Relaxed crystal structures

Zn2SiTe4 (I-42m), relaxed in r2SCAN+rVV10:
{"group": "I-42m", "cell": {"a": 6.092, "c": 11.235}, "sites": [["Zn", "4d", 0, 0.5, 0.25], ["Si", "2a", 0, 0, 0], ["Te", "8i", 0.2474, 0.2474, 0.3856]]}

Cd2SnSe4 (Imma), relaxed in r2SCAN+rVV10:
{"group": "Imma", "cell": {"a": 8.008, "b": 8.128, "c": 11.371}, "sites": [["Sn", "4a", 0, 0, 0], ["Cd", "4d", 0.25, 0.25, 0.75], ["Cd", "4e", 0, 0.25, 0.3545], ["Se", "8h", 0, 0.9796, 0.2332], ["Se", "8i", 0.2348, 0.25, 0.9984]]}

Cd2SnS4 (Imma), relaxed in r2SCAN+rVV10:
{"group": "Imma", "cell": {"a": 7.64, "b": 7.75, "c": 10.888}, "sites": [["Sn", "4a", 0, 0, 0], ["Cd", "4d", 0.25, 0.25, 0.75], ["Cd", "4e", 0, 0.25, 0.3552], ["S", "8h", 0, 0.9816, 0.2302], ["S", "8i", 0.2319, 0.25, 0.9994]]}

Cd2GeS4 (Fd-3m), relaxed in r2SCAN+rVV10:
{"group": "Fd-3m", "origin": 2, "cell": {"a": 10.595}, "sites": [["Ge", "8a", 0.125, 0.125, 0.125], ["Cd", "16d", 0.5, 0.5, 0.5], ["S", "32e", 0.2478, 0.2478, 0.2478]]}

Cd2SnSe4 (P1), relaxed in r2SCAN+rVV10:
{"group": "P1", "cell": {"a": 5.881, "b": 7.15, "c": 10.892, "alpha": 89.71, "beta": 74.17, "gamma": 65.68}, "sites": [["Sn", "1a", 0.25, 0.25, 0.25], ["Sn", "1a", 0.1255, 0.1146, 0.6307], ["Cd", "1a", 0.7318, 0.7327, 0.7555], ["Cd", "1a", 0.6093, 0.6209, 0.1225], ["Cd", "1a", 0.3744, 0.3732, 0.881], ["Cd", "1a", 0.861, 0.8679, 0.3729], ["Se", "1a", 0.0523, 0.2761, 0.0681], ["Se", "1a", 0.5334, 0.778, 0.5547], ["Se", "1a", 0.3177, 0.5464, 0.3368], ["Se", "1a", 0.834, 0.0439, 0.8237], ["Se", "1a", 0.6994, 0.9497, 0.1679], ["Se", "1a", 0.2113, 0.4235, 0.6704], ["Se", "1a", 0.3705, 0.7198, 0.9492], ["Se", "1a", 0.903, 0.2116, 0.4467]]}

Cd2SnSe4 (P2221), relaxed in r2SCAN+rVV10:
{"group": "P222_1", "cell": {"a": 11.213, "b": 6.087, "c": 5.982}, "sites": [["Sn", "2a", 0.115, 0, 0], ["Cd", "2a", 0.6395, 0, 0], ["Cd", "2b", 0.3628, 0.5, 0], ["Se", "2c", 0, 0.2645, 0.25], ["Se", "4e", 0.2219, 0.2652, 0.7382], ["Se", "2d", 0.5, 0.2496, 0.25]]}

Zn2SnS4 (Imma), relaxed in r2SCAN+rVV10:
{"group": "Imma", "cell": {"a": 7.25, "b": 7.395, "c": 10.328}, "sites": [["Sn", "4a", 0, 0, 0], ["Zn", "4d", 0.25, 0.25, 0.75], ["Zn", "4e", 0, 0.25, 0.354], ["S", "8h", 0, 0.9792, 0.2429], ["S", "8i", 0.2473, 0.25, 0.9962]]}
